Relaxed structures from a DFT study of a free-standing (001) film of 6 cation layers cut from polar orthorhombic (Pca21) Hf0.5Zr0.5O2; polar axis c, Hf and Zr in alternate planes, with 1 × (Cl⁻ added on the positive face and H⁺ added on the negative face) per 26 Å² cell

They can include metastable forms, forms that only their symmetry keeps from distorting, and reference structures, such as a clean host or a free molecule. Many lattices were held, and may come from another functional. Learned potentials proposed many of the starting structures, and made any amorphous part.

A film (1 Cl, 1 H, 6 Hf, 24 O and 6 Zr atoms), relaxed in r2SCAN+rVV10:
38
Lattice="5.0381 0 0 -0.0016 5.2489 0 0 0 30.3" pbc="T T F"
Cl 2.193 1.101 6.987
O 0.369 3.301 8.339
O 4.368 0.539 8.901
Zr 3.753 2.408 8.887
Hf 1.134 5.064 8.945
O 2.677 3.923 9.863
O 2.146 1.323 10.002
O 4.481 2.135 10.878
O 0.455 4.646 10.893
Hf 3.657 0.214 11.219
Zr 1.342 2.795 11.337
O 2.31 1.341 12.518
O 2.763 4.009 12.468
O 4.646 0.646 13.156
O 0.478 3.246 13.275
Zr 3.715 2.444 13.772
Hf 1.354 5.079 13.784
O 2.318 1.241 15.026
O 2.753 3.892 15.03
O 4.639 1.961 15.688
O 0.392 4.606 15.667
Hf 3.678 0.177 16.303
Zr 1.363 2.8 16.275
O 2.321 1.384 17.546
O 2.735 4.027 17.578
O 4.669 0.675 18.176
O 0.411 3.302 18.177
Zr 3.726 2.469 18.798
Hf 1.309 5.056 18.859
O 2.345 1.253 20.003
O 2.754 3.876 20.1
O 4.734 1.926 20.763
O 0.362 4.579 20.761
Hf 3.584 0.217 21.286
Zr 1.508 2.709 21.366
O 2.451 1.435 22.508
O 2.704 4.118 22.657
H 2.302 4.7 23.313

A film (1 Cl, 1 H, 6 Hf, 24 O and 6 Zr atoms), relaxed in r2SCAN+rVV10:
38
Lattice="5.0381 0 0 -0.0016 5.2489 0 0 0 30.3" pbc="T T F"
Cl 2.185 1.074 7.017
O 0.362 3.275 8.369
O 4.362 0.512 8.928
Zr 3.747 2.381 8.918
Hf 1.128 5.037 8.975
O 2.67 3.896 9.894
O 2.14 1.295 10.035
O 4.476 2.106 10.909
O 0.447 4.617 10.921
Hf 3.652 0.187 11.251
Zr 1.338 2.769 11.369
O 2.757 3.983 12.498
O 2.305 1.315 12.556
O 4.642 0.617 13.191
O 0.471 3.223 13.304
Zr 3.714 2.416 13.807
Hf 1.353 5.053 13.817
O 2.311 1.215 15.073
O 2.747 3.866 15.052
O 4.639 1.936 15.718
O 0.39 4.577 15.704
Hf 3.678 0.149 16.332
Zr 1.364 2.779 16.317
O 2.314 1.358 17.617
O 2.726 4.002 17.581
O 4.657 0.646 18.201
O 0.398 3.283 18.219
Hf 1.333 5.065 18.839
Zr 3.754 2.411 18.892
O 2.699 3.878 20.042
O 2.276 1.208 20.137
O 4.664 1.906 20.832
O 0.291 4.529 20.761
Hf 3.537 0.082 21.37
Zr 1.47 2.832 21.356
O 2.592 4.041 22.542
O 2.471 1.455 22.694
H 2.905 2.084 23.283
